Relaxed structures from a DFT study of one Re atom on free-standing graphene with a six-atom hole (one ring)

They can include metastable forms and reference structures, such as a clean host or a free molecule. Learned potentials proposed many of the starting structures, and made any amorphous part.

A slab (C66Re, net moment 1 μB), relaxed in r2SCAN+rVV10:
67
Lattice="14.7285 0 0 -7.3642 12.7552 0 0 0 14" pbc="T T F"
Re 13.948 0.021 0.034
C 3.637 0.722 0.042
C 6.101 0.717 0.045
C 8.551 0.716 0.043
C 11.006 0.719 0.039
C 12.273 1.346 0.036
C 2.463 1.44 0.038
C 4.875 1.431 0.042
C 7.325 1.427 0.043
C 9.78 1.425 0.041
C -0.051 2.718 0.032
C 2.414 2.818 0.033
C 4.873 2.846 0.037
C 7.327 2.85 0.04
C 9.781 2.84 0.039
C 12.249 2.772 0.035
C -1.236 3.48 0.033
C 1.148 3.485 0.031
C 3.645 3.548 0.033
C 11.022 3.519 0.036
C 6.103 3.562 0.037
C 8.554 3.558 0.038
C -1.255 4.921 0.032
C 1.177 4.926 0.029
C 11.015 4.949 0.035
C 3.647 4.972 0.029
C 6.103 4.982 0.032
C 8.553 4.978 0.035
C -2.483 5.649 0.034
C -0.039 5.645 0.03
C 2.411 5.661 0.028
C 4.873 5.695 0.029
C 7.328 5.696 0.032
C 9.786 5.681 0.035
C -2.489 7.074 0.035
C -0.035 7.074 0.032
C 2.423 7.089 0.028
C 4.881 7.121 0.028
C 7.326 7.124 0.031
C 9.775 7.107 0.034
C -3.716 7.797 0.036
C -1.261 7.787 0.035
C 1.189 7.792 0.031
C 3.651 7.821 0.028
C 6.109 7.849 0.029
C 8.542 7.842 0.033
C -3.717 9.219 0.039
C -1.26 9.207 0.039
C 1.192 9.211 0.035
C 3.661 9.253 0.031
C 6.13 9.289 0.03
C 8.515 9.282 0.034
C -4.949 9.949 0.039
C -2.489 9.922 0.042
C -0.036 9.92 0.04
C 2.419 9.931 0.035
C 4.887 10.001 0.031
C 7.318 10.048 0.033
C -4.899 11.327 0.041
C -2.488 11.338 0.044
C -0.037 11.342 0.043
C 2.417 11.345 0.039
C 4.912 11.429 0.034
C -3.726 12.046 0.044
C -1.263 12.052 0.045
C 1.187 12.054 0.042
C 3.644 12.052 0.037

A slab (C66Re, net moment 3 μB), relaxed in r2SCAN+rVV10:
67
Lattice="14.7285 0 0 -7.3642 12.7552 0 0 0 14" pbc="T T F"
Re 13.981 0.001 7.008
C 3.671 0.715 6.992
C 6.135 0.71 6.996
C 8.584 0.707 7.006
C 11.04 0.71 7.013
C 12.307 1.336 7.011
C 2.497 1.433 6.996
C 4.909 1.423 6.995
C 7.359 1.419 7.002
C 9.814 1.417 7.01
C -0.015 2.711 7.004
C 2.448 2.812 7
C 4.907 2.839 7
C 7.361 2.842 7.004
C 9.816 2.831 7.009
C 12.284 2.762 7.008
C -1.201 3.471 7.004
C 1.183 3.479 7.002
C 3.68 3.541 7.001
C 11.057 3.51 7.007
C 6.137 3.554 7.003
C 8.588 3.55 7.006
C -1.221 4.912 7
C 1.211 4.919 7.001
C 11.049 4.941 7.002
C 3.681 4.965 7.003
C 6.137 4.975 7.005
C 8.587 4.97 7.005
C -2.45 5.641 6.998
C -0.005 5.638 6.999
C 2.445 5.654 7.003
C 4.907 5.688 7.005
C 7.362 5.688 7.005
C 9.82 5.673 7.002
C -2.457 7.066 6.993
C -0.002 7.066 6.996
C 2.456 7.081 7.004
C 4.914 7.113 7.008
C 7.359 7.116 7.005
C 9.808 7.099 6.998
C -3.684 7.79 6.992
C -1.228 7.779 6.992
C 1.222 7.784 7
C 3.684 7.812 7.007
C 6.143 7.841 7.008
C 8.575 7.834 7
C -3.685 9.212 6.989
C -1.228 9.2 6.99
C 1.224 9.203 7.001
C 3.693 9.245 7.009
C 6.162 9.281 7.009
C 8.547 9.275 6.998
C -4.917 9.942 6.991
C -2.457 9.915 6.987
C -0.003 9.912 6.995
C 2.451 9.923 7.007
C 4.919 9.991 7.011
C 7.349 10.041 7.004
C -4.867 11.321 6.989
C -2.455 11.331 6.988
C -0.004 11.335 6.997
C 2.45 11.336 7.009
C 4.944 11.418 7.012
C -3.693 12.039 6.988
C -1.23 12.044 6.993
C 1.22 12.046 7.005
C 3.676 12.043 7.013

A slab (C66Re, net moment 3 μB), relaxed in r2SCAN+rVV10:
67
Lattice="14.7285 0 0 -7.3642 12.7552 0 0 0 14" pbc="T T F"
Re 0.744 0.001 6.997
C 3.684 0.715 6.997
C 6.141 0.713 7.001
C 8.59 0.715 7.006
C 11.053 0.72 7.009
C 2.417 1.34 6.998
C 4.911 1.422 6.999
C 7.365 1.424 7.004
C 9.816 1.428 7.008
C 12.228 1.438 7.008
C 0.011 2.717 7.004
C 2.442 2.768 7.001
C 4.909 2.836 7
C 7.364 2.847 7.003
C 9.817 2.844 7.006
C 12.277 2.816 7.007
C -1.187 3.483 7.006
C 1.198 3.478 7.003
C 3.668 3.514 7.001
C 11.045 3.547 7.006
C 6.136 3.556 7.001
C 8.588 3.559 7.004
C -1.214 4.924 7.005
C 1.218 4.917 7.005
C 3.676 4.947 7.003
C 6.138 4.975 7
C 8.588 4.98 7
C 11.044 4.969 7.003
C 0.002 5.642 7.006
C 2.446 5.646 7.005
C -2.448 5.659 7.003
C 4.905 5.678 7.001
C 7.363 5.693 6.998
C 9.817 5.693 6.999
C -2.459 7.086 7
C -0.001 7.071 7.005
C 2.453 7.071 7.005
C 4.916 7.105 7
C 7.366 7.121 6.995
C 9.81 7.118 6.995
C -3.688 7.818 6.995
C -1.226 7.789 7.002
C 1.224 7.784 7.006
C 3.68 7.794 7.003
C 6.15 7.841 6.996
C 8.582 7.846 6.993
C -3.696 9.249 6.993
C -1.228 9.208 7
C 1.224 9.205 7.005
C 3.681 9.218 7.004
C 6.178 9.281 6.996
C 8.562 9.287 6.991
C -2.455 9.927 6.996
C -0.001 9.917 7.003
C 2.453 9.92 7.006
C 4.912 9.947 7.001
C -4.923 9.996 6.991
C 7.376 10.048 6.993
C -2.453 11.342 6.996
C 0.001 11.34 7.003
C 2.452 11.335 7.007
C 4.863 11.326 7.004
C -4.946 11.422 6.993
C -3.68 12.048 6.994
C 1.226 12.049 7.006
C 3.689 12.044 7.007
C -1.224 12.051 7
